Relaxed point defects in LiMn3O6 (I41/amd)

Each is one defect in a periodic cell, named by the atoms that it adds and removes. Nearby atoms may have rearranged, and its site needn't be the most stable one. Unless it was free, the lattice is the bulk crystal's, which may come from another functional.

One O vacancy (Li16Mn48O95), relaxed in r2SCAN:
159
Lattice="0.2593 11.5383 0 11.5383 0.2593 0 14.747 14.747 -12.2405" pbc="T T T"
Mn 17.588 14.814 -12.235
Mn 23.465 17.818 -12.239
Mn 17.852 23.488 -12.168
Mn 23.654 26.473 -12.239
O 16.353 19.044 -12.087
O 22.13 19.134 -12.067
O 19.115 19.29 -12.087
O 24.87 19.383 -12.067
O 16.487 24.795 -12.056
O 19.136 24.94 -12.074
O 22.247 24.899 -12.069
O 25 25.166 -12.061
Li 14.768 16.193 -11.206
Li 20.539 16.32 -11.214
Li 14.944 21.992 -11.22
Li 20.7 22.1 -11.211
O 17.555 14.609 -10.26
O 23.317 14.725 -10.279
O 17.772 17.925 -10.305
O 23.544 18.04 -10.273
O 17.697 20.386 -10.301
O 23.459 20.496 -10.279
O 23.666 23.805 -10.285
Mn 13.245 13.308 -10.194
Mn 16.174 13.314 -10.157
Mn 19.003 13.432 -10.16
Mn 21.94 13.427 -10.206
Mn 13.384 19.078 -10.203
Mn 16.307 19.089 -10.22
Mn 19.159 19.215 -10.216
Mn 22.081 19.202 -10.202
O 14.696 14.591 -10.07
O 20.466 14.705 -10.095
O 14.858 17.804 -10.086
O 20.618 17.929 -10.091
O 14.842 20.367 -10.089
O 20.613 20.488 -10.086
O 14.981 23.572 -10.065
O 17.879 23.704 -10.126
O 20.737 23.693 -10.071
O 10.226 13.17 -8.285
O 13.424 13.315 -8.273
O 15.976 13.314 -8.256
O 19.207 13.453 -8.267
O 10.354 18.939 -8.285
O 13.57 19.087 -8.285
O 16.13 19.076 -8.294
O 19.331 19.214 -8.296
Mn 20.489 11.972 -8.156
Mn 14.698 14.779 -8.15
Mn 20.488 14.902 -8.169
Mn 14.851 17.619 -8.163
Mn 20.612 17.745 -8.17
Mn 14.846 20.54 -8.165
Mn 20.612 20.667 -8.166
O 10.11 10.251 -8.084
O 15.875 10.386 -8.08
O 13.42 10.461 -8.08
O 19.193 10.593 -8.083
Mn 14.705 11.843 -8.147
O 10.24 16.022 -8.097
O 13.546 16.246 -8.08
O 16.001 16.15 -8.082
O 19.32 16.361 -8.094
Li 11.959 19.008 -7.15
Li 17.73 19.135 -7.151
Li 11.826 13.231 -7.145
Li 17.593 13.367 -7.139
O 8.75 8.914 -6.3
O 14.525 9.04 -6.293
O 9.01 11.663 -6.291
O 14.771 11.786 -6.28
O 8.886 14.684 -6.307
O 14.648 14.828 -6.283
O 9.139 17.433 -6.307
O 14.909 17.568 -6.293
Mn 10.324 10.318 -6.122
Mn 13.209 10.375 -6.112
Mn 16.093 10.446 -6.117
Mn 18.976 10.518 -6.126
Mn 10.453 16.089 -6.139
Mn 13.331 16.169 -6.115
Mn 16.221 16.226 -6.114
Mn 19.101 16.282 -6.136
O 11.641 8.981 -5.953
O 17.415 9.114 -5.96
O 11.765 14.743 -5.957
O 12.009 17.494 -5.955
O 17.787 17.62 -5.956
O 11.903 11.722 -5.943
O 17.658 11.857 -5.947
O 17.521 14.872 -5.948
Li 8.818 7.403 -5.109
Li 14.592 7.523 -5.089
Li 8.943 13.174 -5.096
Li 14.711 13.307 -5.092
O 7.238 10.192 -4.171
O 10.533 10.395 -4.163
O 16.311 10.514 -4.153
O 7.366 15.932 -4.184
O 10.639 16.143 -4.186
O 13.101 16.077 -4.155
Mn 5.961 5.868 -4.072
Mn 11.663 5.991 -4.076
Mn 5.953 8.8 -4.086
Mn 11.687 8.922 -4.077
O 12.996 10.295 -4.139
Mn 6.063 11.641 -4.08
Mn 11.83 11.765 -4.077
Mn 6.058 14.565 -4.082
Mn 11.816 14.691 -4.091
O 16.449 16.296 -4.146
O 7.23 7.332 -3.975
O 12.961 7.448 -3.958
O 10.406 7.477 -3.968
O 16.208 7.621 -3.957
O 7.337 13.094 -3.958
O 10.546 13.229 -3.964
O 13.105 13.227 -3.958
O 16.314 13.368 -3.955
O 5.788 2.836 -2.158
O 11.554 2.969 -2.168
O 6.071 5.99 -2.183
O 11.578 6.111 -2.179
O 5.973 8.642 -2.175
O 11.683 8.765 -2.171
O 6.058 11.819 -2.155
O 11.833 11.952 -2.159
Mn 13.13 7.46 -2.055
O 2.87 2.731 -1.963
O 8.639 2.854 -1.964
O 3.124 6.143 -1.951
O 8.865 6.167 -1.965
Mn 4.549 7.346 -2.027
Mn 7.416 7.323 -2.05
Mn 10.239 7.447 -2.043
O 3.2 11.804 -1.959
O 8.981 11.936 -1.959
Mn 4.593 13.099 -2.038
Mn 7.518 13.098 -2.038
Mn 10.36 13.231 -2.043
Mn 13.281 13.237 -2.045
O 8.784 8.634 -1.95
Li 5.892 4.44 -1.038
Li 11.611 4.561 -1.037
Li 5.991 10.208 -1.02
Li 11.749 10.353 -1.015
O 1.528 1.385 -0.169
O 7.307 1.504 -0.169
O 4.27 1.615 -0.168
O 10.056 1.756 -0.173
O 1.803 7.343 -0.161
O 7.451 7.267 -0.175
O 4.449 7.492 -0.164
O 10.209 7.523 -0.172
Mn 2.944 2.967 -0.015
Mn 3.058 5.882 -0.006
Mn 8.788 5.957 -0.004
Mn 8.857 8.839 -0.008
